Relaxed structures: Fd-3m HfMo2(111) on P4/mmm FePt(101)

1 cell of HfMo2(111) on 2 of FePt(101), with [1-10] along [1-1-1]; the film is strained by +2.4% and −0.2% in the plane and −1.1% along its normal. The learned potential PET-MAD placed the film on the substrate, for up to three pairs of terminations. DFT then relaxed up to 6 Å on each side of the interface, with the rest of the substrate held and the rest of the film rigid, and the same atoms of each slab alone.

The interface (12 Fe, 6 Hf, 12 Mo and 12 Pt atoms), relaxed in r2SCAN+rVV10:
42
Lattice="2.7272 4.6038 0 -2.7272 4.6038 0 0 0 38.4" pbc="T T F"
Fe 0 1.13 7.118
Pt -1.364 3.432 7.118
Pt 1.364 3.432 7.118
Fe 0 5.734 7.118
Fe 0 2.746 9.315
Pt -1.364 5.048 9.315
Pt 1.364 5.048 9.315
Fe 0 7.349 9.315
Fe 0 4.361 11.513
Pt -1.364 6.663 11.513
Pt 1.364 6.663 11.513
Fe 0 8.965 11.513
Fe 0.004 1.4 13.724
Pt -1.364 3.687 13.705
Pt 1.363 3.689 13.7
Fe -0.004 6.004 13.724
Fe -0.006 2.97 15.926
Pt -1.364 5.295 15.894
Pt 1.363 5.282 15.891
Fe 0.005 7.574 15.926
Fe -2.677 4.529 18.019
Fe -0.05 4.529 18.02
Pt 1.363 2.302 18.144
Pt 1.363 6.775 18.21
Mo -0.017 3.151 20.344
Mo -1.365 5.287 20.336
Mo 0.014 7.754 20.344
Hf 1.363 5.403 21.852
Mo 1.363 2.334 22.461
Hf -1.365 3.867 23.003
Mo -0.006 1.571 24.59
Mo 1.363 3.883 24.596
Mo 0.005 6.175 24.59
Hf -1.364 3.882 26.222
Mo 1.364 5.423 26.761
Hf 1.364 2.355 27.271
Mo 0 0.062 28.887
Mo -1.361 2.364 28.877
Mo 0.008 4.666 28.886
Hf 1.365 2.364 30.454
Mo -1.362 3.928 30.955
Hf 1.36 5.455 31.371

The strained slab of Fd-3m HfMo2(111) alone (6 Hf and 12 Mo atoms), relaxed in r2SCAN+rVV10:
18
Lattice="2.7272 4.6038 0 -2.7272 4.6038 0 0 0 24" pbc="T T F"
Mo -1.371 5.367 6.372
Mo -0.025 3.27 6.519
Mo -0.011 7.875 6.52
Hf 1.347 5.515 7.939
Mo 1.349 2.439 8.521
Hf -1.379 3.977 9.066
Mo -0.02 1.679 10.668
Mo 1.35 3.988 10.671
Mo -0.008 6.282 10.668
Hf -1.377 3.986 12.303
Mo 1.351 5.527 12.841
Hf 1.351 2.458 13.351
Mo -0.013 0.165 14.967
Mo -1.374 2.467 14.957
Mo -0.005 4.769 14.966
Hf 1.352 2.468 16.535
Mo -1.375 4.031 17.035
Hf 1.347 5.559 17.452

The interface (12 Fe, 6 Hf, 12 Mo and 12 Pt atoms), relaxed in r2SCAN+rVV10:
42
Lattice="2.7272 4.6038 0 -2.7272 4.6038 0 0 0 38.4" pbc="T T F"
Fe 0 1.13 7.284
Pt -1.364 3.432 7.284
Pt 1.364 3.432 7.284
Fe 0 5.734 7.284
Fe 0 2.746 9.482
Pt -1.364 5.048 9.482
Pt 1.364 5.048 9.482
Fe 0 7.349 9.482
Fe 0 4.361 11.679
Pt -1.364 6.663 11.679
Pt 1.364 6.663 11.679
Fe 0 8.965 11.679
Fe 0.001 1.358 13.83
Pt -1.37 3.666 13.881
Pt 1.368 3.674 13.879
Fe -0.004 5.985 13.899
Fe -0.004 2.883 15.978
Pt -1.382 5.312 16.055
Pt 1.375 5.316 16.054
Fe -0.001 7.595 16.233
Fe -0.006 4.299 17.85
Fe -0.011 9.125 18.366
Pt -1.369 6.763 18.563
Pt 1.374 6.771 18.56
Hf 0.019 4.681 20.288
Mo 0.01 7.743 20.639
Hf 0.012 1.574 21.12
Mo -1.354 3.893 22.789
Mo 1.37 3.893 22.791
Mo 0.009 6.2 22.793
Hf 0.007 1.59 24.395
Mo 0.007 4.649 24.93
Hf 0.006 7.722 25.481
Mo 0.006 3.111 27.086
Mo -1.355 5.412 27.085
Mo 1.37 5.412 27.086
Hf 0.007 7.712 28.671
Mo 0.009 1.571 29.209
Hf 0.007 4.638 29.788
Mo -1.295 6.957 31.233
Mo 1.327 6.957 31.232
Mo -0.002 9.176 31.23

The strained slab of Fd-3m HfMo2(111) alone (6 Hf and 12 Mo atoms), relaxed in r2SCAN+rVV10:
18
Lattice="2.7272 4.6038 0 -2.7272 4.6038 0 0 0 24" pbc="T T F"
Hf 0.537 5.681 6.528
Mo -2.19 4.122 7.001
Hf 0.536 2.582 7.498
Mo -0.821 4.887 9.022
Mo 1.894 4.887 9.023
Mo 0.536 7.184 9.031
Hf 0.536 2.578 10.64
Mo 0.536 5.644 11.146
Hf -2.191 4.11 11.704
Mo -0.827 1.8 13.309
Mo 0.536 4.104 13.309
Mo -0.825 6.404 13.308
Hf -2.19 4.1 14.895
Mo 0.54 2.563 15.433
Hf 0.537 5.631 16.011
Mo 0.528 0.961 17.453
Mo -0.87 3.345 17.456
Mo 1.962 3.345 17.456
